Relaxed surfaces of LuRhIn (Pnma)

Miller indices refer to the conventional cell with roughly a = 6.9 Å, b = 4.1 Å, c = 8.5 Å. A slab's termination, or an adsorbate's site, needn't be the most stable one. Unless it was free, the lattice is the bulk crystal's, which may come from another functional.

A (210) slab with C added as an adsorbate (1 C, 12 In, 12 Lu and 12 Rh atoms), relaxed in RPBE with the first 18 atoms held:
37
Lattice="8.6046 0 0 0 11.0175 0 0 0 21.9408" pbc="T T F"
Rh 1.134 0.423 6.742
In 0.435 5.42 6.662
Rh 3.168 5.931 6.742
In 3.868 10.929 6.662
In 7.935 2.519 6.822
Lu 2.75 3.007 6.768
In 4.972 8.028 6.822
Lu 1.553 8.516 6.768
Rh 5.322 2.078 7.618
Lu 5.707 4.968 7.64
Rh 7.585 7.586 7.618
Lu 7.2 10.477 7.64
Rh 1.159 3.553 8.978
Rh 3.143 9.062 8.978
Lu 1.543 0.671 9.358
Lu 2.759 6.18 9.358
In 3.798 3.084 9.736
In 0.504 8.593 9.736
In 4.829 0.169 9.69
In 8.123 5.688 9.692
Lu 7.033 2.612 10.042
Lu 5.889 8.111 10.044
Rh 5.456 5.267 10.423
Rh 7.471 10.725 10.491
Rh 3.432 1.206 11.833
Lu 1.311 3.705 11.804
Rh 1.12 6.679 11.802
Lu 2.921 9.061 11.757
C 7.501 3.525 12.37
Rh 7.712 1.662 12.647
Lu 7.161 5.796 12.649
In 3.691 6.044 12.63
Rh 5.478 8.163 12.682
In 5.037 3.258 12.752
In 8.199 8.911 12.778
Lu 5.631 10.978 12.755
In 1.335 0.394 13.205

A (210) slab with C added as an adsorbate (1 C, 12 In, 12 Lu and 12 Rh atoms), relaxed in RPBE with the first 18 atoms held:
37
Lattice="8.6046 0 0 0 11.0175 0 0 0 21.9408" pbc="T T F"
Rh 1.134 0.423 6.742
In 0.435 5.42 6.662
Rh 3.168 5.931 6.742
In 3.868 10.929 6.662
In 7.935 2.519 6.822
Lu 2.75 3.007 6.768
In 4.972 8.028 6.822
Lu 1.553 8.516 6.768
Rh 5.322 2.078 7.618
Lu 5.707 4.968 7.64
Rh 7.585 7.586 7.618
Lu 7.2 10.477 7.64
Rh 1.159 3.553 8.978
Rh 3.143 9.062 8.978
Lu 1.543 0.671 9.358
Lu 2.759 6.18 9.358
In 3.798 3.084 9.736
In 0.504 8.593 9.736
In 4.785 0.168 9.726
In 8.087 5.674 9.704
Lu 5.856 8.091 10.022
Lu 7.044 2.58 10.071
Rh 7.427 10.732 10.43
Rh 5.468 5.251 10.525
Rh 3.172 1.205 11.778
Lu 1.433 3.677 11.793
Rh 1.048 6.627 11.776
Lu 2.769 9.261 11.916
In 0.578 0.648 12.598
Lu 5.805 0.294 12.706
Rh 7.431 2.767 12.698
Lu 7.182 5.594 12.73
In 3.572 6.078 12.669
In 8.116 8.743 12.737
In 4.718 3.307 12.776
Rh 5.455 8.004 12.798
C 4.609 9.473 13.399

A (210) slab with C added as an adsorbate (1 C, 12 In, 12 Lu and 12 Rh atoms), relaxed in RPBE with the first 18 atoms held:
37
Lattice="8.6046 0 0 0 11.0175 0 0 0 21.9408" pbc="T T F"
Rh 1.134 0.423 6.742
In 0.435 5.42 6.662
Rh 3.168 5.931 6.742
In 3.868 10.929 6.662
In 7.935 2.519 6.822
Lu 2.75 3.007 6.768
In 4.972 8.028 6.822
Lu 1.553 8.516 6.768
Rh 5.322 2.078 7.618
Lu 5.707 4.968 7.64
Rh 7.585 7.586 7.618
Lu 7.2 10.477 7.64
Rh 1.159 3.553 8.978
Rh 3.143 9.062 8.978
Lu 1.543 0.671 9.358
Lu 2.759 6.18 9.358
In 3.798 3.084 9.736
In 0.504 8.593 9.736
In 4.798 0.195 9.737
In 8.122 5.69 9.702
Lu 5.804 7.969 9.97
Lu 7.062 2.609 10.098
Rh 5.486 5.189 10.458
Rh 7.44 10.679 10.517
C 6.479 9.58 11.746
Rh 3.264 1.226 11.835
Lu 1.397 3.819 11.807
Rh 1.043 6.681 11.824
Lu 2.892 9.361 11.795
In 0.621 0.775 12.631
Rh 7.41 2.885 12.735
Lu 7.074 5.785 12.674
In 3.651 6.304 12.652
In 4.68 3.459 12.783
Rh 5.506 8.384 12.796
Lu 5.751 0.504 12.894
In 8.454 8.816 13.147

A (210) slab (12 In, 12 Lu and 12 Rh atoms), relaxed in RPBE with the first 18 atoms held:
36
Lattice="8.6046 0 0 0 11.0175 0 0 0 21.9408" pbc="T T F"
Rh 1.134 0.423 6.742
In 0.435 5.42 6.662
Rh 3.168 5.931 6.742
In 3.868 10.929 6.662
In 7.935 2.519 6.822
Lu 2.75 3.007 6.768
In 4.972 8.028 6.822
Lu 1.553 8.516 6.768
Rh 5.322 2.078 7.618
Lu 5.707 4.968 7.64
Rh 7.585 7.586 7.618
Lu 7.2 10.477 7.64
Rh 1.159 3.553 8.978
Rh 3.143 9.062 8.978
Lu 1.543 0.671 9.358
Lu 2.759 6.18 9.358
In 3.798 3.084 9.736
In 0.504 8.593 9.736
In 4.81 0.175 9.704
In 8.099 5.683 9.703
Lu 7.059 2.591 10.089
Lu 5.852 8.099 10.089
Rh 5.459 5.221 10.458
Rh 7.451 10.73 10.458
Rh 3.292 1.179 11.823
Lu 1.417 3.792 11.803
Rh 1.018 6.685 11.819
Lu 2.893 9.302 11.801
In 0.674 0.729 12.617
In 3.637 6.24 12.615
Lu 5.862 0.24 12.672
Rh 7.478 2.829 12.706
Lu 7.054 5.75 12.671
Rh 5.439 8.34 12.705
In 4.745 3.34 12.79
In 8.172 8.848 12.791
